Relaxed surfaces of GeZn6Cu6 (I4/mmm)

Miller indices refer to the conventional cell with roughly a = 2.9 Å, c = 38.9 Å. A slab's termination, or an adsorbate's site, needn't be the most stable one. Unless it was free, the lattice is the bulk crystal's, which may come from another functional.

A (001) slab (12 Cu, 2 Ge and 12 Zn atoms), relaxed in r2SCAN:
26
Lattice="2.9923 0 0 0 5.9847 0 0 0 32.7692" pbc="T T F"
Ge 0 5.984 7.294
Cu 1.496 1.55 8.596
Cu 1.496 4.436 8.599
Zn 0 0 10.021
Zn 0 2.99 9.967
Cu 1.496 1.534 11.434
Cu 1.496 4.445 11.428
Zn 0 2.99 12.844
Zn 0 5.983 12.777
Cu 1.496 1.472 14.225
Cu 1.496 4.511 14.222
Zn 0 2.998 15.601
Zn 0 5.979 15.627
Zn 1.496 1.502 17.142
Zn 1.496 4.483 17.168
Cu 0 0.025 18.544
Cu 0 2.97 18.548
Zn 1.496 4.491 19.925
Zn 1.496 1.498 19.992
Cu 0 3.035 21.341
Cu 0 5.946 21.335
Zn 1.496 1.496 22.748
Zn 1.496 4.491 22.803
Cu 0 3.044 24.17
Cu 0 5.931 24.173
Ge 1.496 1.497 25.475

A (001) slab (6 Cu, 1 Ge and 6 Zn atoms), relaxed in r2SCAN with the first 7 atoms held:
13
Lattice="2.9923 0 0 0 2.9923 0 0 0 31.2316" pbc="T T F"
Cu 1.496 1.496 11.402
Zn 0 0 12.818
Cu 1.496 1.496 14.212
Zn 0 0 15.604
Zn 1.496 1.496 17.166
Cu 0 0 18.557
Zn 1.496 1.496 19.952
Ge 0 0 6.995
Cu 1.496 1.496 8.572
Zn 0 0 9.986
Cu 0 0 21.327
Zn 1.496 1.496 22.8
Cu 0 0 24.049

A (1 0 13) slab (30 Cu, 5 Ge and 30 Zn atoms), relaxed in r2SCAN:
65
Lattice="2.9923 0 0 -1.4962 26.9324 0 0 0 22.5703" pbc="T T F"
Ge 1.498 13.926 6.795
Zn 1.497 9.679 6.911
Cu 0.002 11.814 6.998
Zn 1.497 22.182 7.049
Zn 1.496 26.259 6.955
Zn 1.496 18.065 7.095
Zn 1.496 1.518 7.198
Zn 1.497 5.618 7.23
Cu 0 15.972 7.224
Cu 0.001 3.567 7.349
Cu 0.001 7.673 7.339
Cu 0 20.12 7.287
Cu 0 24.239 7.27
Cu 0 13.907 9.011
Cu 0.002 9.744 9.05
Ge 1.497 11.829 9.072
Cu 0 22.114 9.112
Zn 1.496 15.948 9.24
Cu 0 17.983 9.159
Zn 0 26.354 9.191
Cu 0.001 1.467 9.319
Zn 1.496 3.526 9.311
Zn 1.497 7.655 9.319
Zn 1.496 20.038 9.285
Zn 1.496 24.173 9.266
Cu 0 5.608 9.359
Zn 1.496 22.031 11.148
Cu -0.001 11.81 11.181
Zn 1.496 13.866 11.158
Zn 1.496 17.952 11.214
Cu 1.496 26.225 11.225
Cu 0 3.393 11.315
Ge 1.496 9.644 11.285
Cu 0 15.896 11.255
Cu 0 19.996 11.345
Zn 1.496 1.337 11.357
Zn 1.497 5.423 11.412
Cu 0.001 7.479 11.39
Zn 0 24.191 11.422
Cu 0 13.681 13.211
Zn 1.496 3.341 13.33
Zn 1.495 11.634 13.252
Zn 1.496 15.762 13.26
Cu -0.001 17.822 13.251
Zn 0 22.048 13.304
Zn 0 26.184 13.286
Cu 0 1.306 13.411
Zn 1.496 19.867 13.38
Ge 1.495 7.46 13.498
Cu -0.002 9.545 13.52
Cu 1.496 24.107 13.459
Cu 0 5.381 13.559
Cu -0.001 11.615 15.232
Cu -0.001 15.722 15.221
Cu 0 3.317 15.346
Zn 1.495 13.671 15.34
Cu 1.496 21.982 15.3
Cu 1.496 26.101 15.283
Zn 1.496 17.77 15.372
Zn 1.496 1.223 15.475
Zn 0 24.039 15.521
Cu -0.002 7.475 15.572
Zn 0 19.963 15.616
Zn 1.495 9.61 15.659
Ge 1.495 5.362 15.775
